Relaxed surfaces of ThHfO4 (I41/a)

Miller indices refer to the conventional cell with roughly a = 5.3 Å, c = 10.9 Å. A slab's termination, or an adsorbate's site, needn't be the most stable one. Unless it was free, the lattice is the bulk crystal's, which may come from another functional.

A (112) slab (8 Hf, 32 O and 8 Th atoms), relaxed in r2SCAN:
48
Lattice="6.7491 0 0 0 7.6112 0 0 0 29.0455" pbc="T T F"
O 3.487 5.1 8.974
O 4.153 1.002 9.104
O 0.728 2.973 9.337
O 0.743 6.339 9.333
Th 5.077 6.528 9.818
Th 1.865 0.953 9.873
Hf 1.786 4.685 9.867
Hf 5.238 2.538 10.204
O 6.31 0.876 10.572
O 3.213 2.813 10.669
O 5.71 4.496 10.693
O 3.026 6.854 11.011
O 1.656 4.648 11.908
O 1.524 1.152 12.16
O 5.366 2.492 12.337
O 5.406 6.758 12.273
Hf 6.425 0.764 12.885
Th 2.906 2.864 13.003
Th 6.31 4.704 12.962
Hf 2.966 6.637 13.008
O 3.949 4.93 13.538
O 3.685 0.754 13.715
O 1.008 6.6 13.667
O 0.845 3.034 14.124
O 6.215 0.771 14.922
O 3.375 3.052 15.33
O 6.052 4.817 15.379
O 3.112 6.487 15.508
Th 4.155 0.941 16.043
Hf 4.094 4.78 16.038
Th 0.751 6.713 16.084
Hf 0.635 3.042 16.16
O 1.694 1.313 16.709
O 1.655 4.659 16.773
O 5.537 2.654 16.885
O 5.405 6.768 17.138
O 4.034 4.563 18.034
O 3.847 0.992 18.377
O 1.351 6.921 18.353
O 0.75 2.93 18.473
Hf 1.823 1.268 18.842
Th 5.195 2.852 19.173
Th 1.983 4.889 19.227
Hf 5.274 6.732 19.178
O 6.333 0.832 19.708
O 6.318 5.078 19.713
O 2.907 2.803 19.942
O 3.574 6.317 20.071

A (101) slab (6 Hf, 24 O and 6 Th atoms), relaxed in r2SCAN with the first 12 atoms held:
36
Lattice="5.3819 0 0 -2.691 6.1894 0 0 0 29.3685" pbc="T T F"
O 0.021 0.917 12.657
Th 1.345 5.104 12.867
O 2.405 2.968 13.353
O -0.286 3.542 13.63
Hf 1.345 1.425 14.078
O -0.021 6.185 14.566
O 2.712 5.363 14.803
Hf -1.345 3.934 15.29
O 0.286 1.817 15.738
O 2.977 2.391 16.015
Th 4.036 0.255 16.502
O -0.021 4.442 16.712
O 0.727 3.033 7.865
Th 4.658 1.374 8.211
O -2.353 5.487 8.503
O 0.468 5.908 8.882
Hf 1.658 4.123 9.233
O 3.183 2.592 9.4
O 0.33 1.396 10.099
Hf -1.075 5.947 10.222
O 0.238 4.194 10.819
O 2.921 4.663 11.086
Th 4.083 2.533 11.642
O 2.729 0.584 11.755
O 2.653 4.775 17.614
Th 1.299 2.826 17.727
O 2.461 0.696 18.282
O -0.238 1.165 18.55
Hf -1.615 5.601 19.147
O -0.33 3.963 19.269
O 2.199 2.767 19.969
Hf 3.724 1.236 20.136
O 2.223 5.64 20.487
O -0.338 6.061 20.865
Th 0.724 3.985 21.157
O -0.727 2.326 21.503

A (001) slab (4 Hf, 16 O and 4 Th atoms), relaxed in r2SCAN with the first 8 atoms held:
24
Lattice="5.3819 0 0 0 5.3819 0 0 0 26.1306" pbc="T T F"
Th 2.691 1.345 11.672
Hf 0 4.036 11.672
O 4.322 2.712 12.747
O 1.06 5.361 12.747
O 1.631 2.712 13.384
O 3.751 5.361 13.384
Th 0 1.345 14.459
Hf 2.691 4.036 14.459
O 4.232 0.132 7.962
O 1.15 2.559 7.962
Th 2.691 4.036 8.809
Hf 0 1.345 8.995
O 1.398 0.177 9.887
O 3.984 2.514 9.887
O 1.288 2.913 10.633
O 4.094 5.16 10.633
O 3.979 2.913 15.497
O 1.403 5.16 15.497
O 4.089 0.177 16.243
O 1.293 2.514 16.243
Hf 2.691 1.345 17.135
Th 0 4.036 17.322
O 1.541 0.132 18.169
O 3.841 2.559 18.169

A (114) slab (10 Hf, 40 O and 10 Th atoms), relaxed in r2SCAN with the first 24 atoms held:
60
Lattice="7.6112 0 0 3.8056 9.4338 0 0 0 27.6935" pbc="T T F"
Hf 4.757 4.773 12.16
Th 8.563 4.773 12.16
O 4.944 2.777 12.289
O 4.54 7.47 12.307
O 8.376 2.427 12.546
O 8.78 7.168 12.528
O 3.041 0.866 12.899
O 6.443 5.559 12.917
O 3.071 5.257 13.138
O 6.473 0.516 13.156
Th 6.66 7.954 13.285
Hf 10.465 7.954 13.285
Hf 0.951 1.702 14.409
Th 4.757 1.702 14.409
O 4.944 9.141 14.538
O 8.346 4.4 14.555
O 4.974 4.098 14.776
O 8.376 8.791 14.794
O 3.041 7.229 15.148
O 2.637 2.488 15.166
O 6.877 2.187 15.387
O 6.473 6.879 15.404
Th 2.854 4.884 15.533
Hf 6.66 4.884 15.533
O 8.457 4.477 7.906
O 5.088 4.625 7.985
Th 2.922 4.907 8.723
O 10.47 7.166 8.728
Hf 6.831 5.056 8.827
O 6.836 7.101 8.854
Th 4.745 7.892 9.935
O 4.549 0.932 10.044
Hf 8.567 7.846 10.058
O 1.144 0.821 10.18
O 8.725 5.866 10.201
O 4.578 5.634 10.382
O 6.852 3.879 10.54
O 2.706 3.492 10.663
O 10.281 8.672 10.841
Hf 2.889 1.484 11.007
Th 6.616 1.588 11.047
O 6.854 8.431 11.025
Th 4.801 8.068 16.647
O 4.563 1.225 16.669
Hf 8.527 8.173 16.687
O 1.136 0.984 16.853
O 8.711 6.165 17.031
O 4.564 5.778 17.153
O 6.839 4.023 17.311
O 2.692 3.79 17.493
O 10.272 8.835 17.513
Hf 2.85 1.811 17.636
O 6.867 8.725 17.65
Th 6.672 1.765 17.758
O 4.581 2.555 18.839
Hf 4.586 4.601 18.867
O 8.558 2.491 18.965
Th 8.495 4.75 18.971
O 6.328 5.031 19.709
O 2.959 5.179 19.788
